Relaxed structures from a DFT study of the reaction HCOOH* → COOH* + H* on Mo(110) precovered with 7.1 F per nm²

They can include metastable forms and reference structures, such as a clean host or a free molecule. Learned potentials proposed many of the starting structures, and made any amorphous part.

A slab (F8Mo64), relaxed in rev-vdW-DF2 with the first 32 atoms held:
72
Lattice="10.9074 0 0 -3.6358 10.2836 0 0 0 22.5" pbc="T T F"
Mo 0 0 6
Mo 2.727 0 6
Mo 5.454 0 6
Mo 8.181 0 6
Mo -0.909 2.571 6
Mo 1.818 2.571 6
Mo 4.545 2.571 6
Mo 7.272 2.571 6
Mo -1.818 5.142 6
Mo 0.909 5.142 6
Mo 3.636 5.142 6
Mo 6.363 5.142 6
Mo -2.727 7.713 6
Mo 0 7.713 6
Mo 2.727 7.713 6
Mo 5.454 7.713 6
Mo 0.909 1.285 8.226
Mo 3.636 1.285 8.226
Mo 6.363 1.285 8.226
Mo 9.089 1.285 8.226
Mo 0 3.856 8.226
Mo 2.727 3.856 8.226
Mo 5.454 3.856 8.226
Mo 8.181 3.856 8.226
Mo -0.909 6.427 8.226
Mo 1.818 6.427 8.226
Mo 4.545 6.427 8.226
Mo 7.272 6.427 8.226
Mo -1.818 8.998 8.226
Mo 0.909 8.998 8.226
Mo 3.636 8.998 8.226
Mo 6.363 8.998 8.226
Mo 8.159 0.005 10.449
Mo -0.906 2.562 10.448
Mo 4.56 2.559 10.443
Mo 3.643 5.114 10.432
Mo -2.716 7.707 10.45
Mo -0.9 10.28 10.42
Mo 1.814 2.557 10.466
Mo 7.263 2.587 10.475
Mo -1.811 5.13 10.452
Mo 0.928 5.118 10.494
Mo 6.358 5.144 10.514
Mo 0.013 7.699 10.474
Mo 2.744 7.7 10.497
Mo 5.446 7.705 10.5
Mo -3.623 10.265 10.457
Mo 1.85 10.26 10.483
Mo 9.192 1.269 12.53
Mo 3.711 1.205 12.574
Mo 1.028 1.297 12.592
Mo 2.834 3.76 12.624
Mo 8.292 3.776 12.633
Mo 1.962 6.309 12.641
Mo -0.956 6.416 12.584
Mo -1.754 8.984 12.626
Mo 0.767 9.012 12.604
Mo 6.311 9.097 12.573
Mo 6.366 1.292 12.694
Mo -0.085 3.865 12.682
Mo 5.362 3.866 12.677
Mo 7.465 6.397 12.656
Mo 4.5 6.452 12.684
Mo 3.75 9.093 12.759
F 1.229 3.009 14.124
F 6.717 3.045 14.114
F 0.32 5.618 14.085
F 5.885 5.564 14.06
F 1.884 8.015 14.057
F 7.527 8.231 14.084
F 6.925 0.129 14.343
F 4.523 7.828 14.284
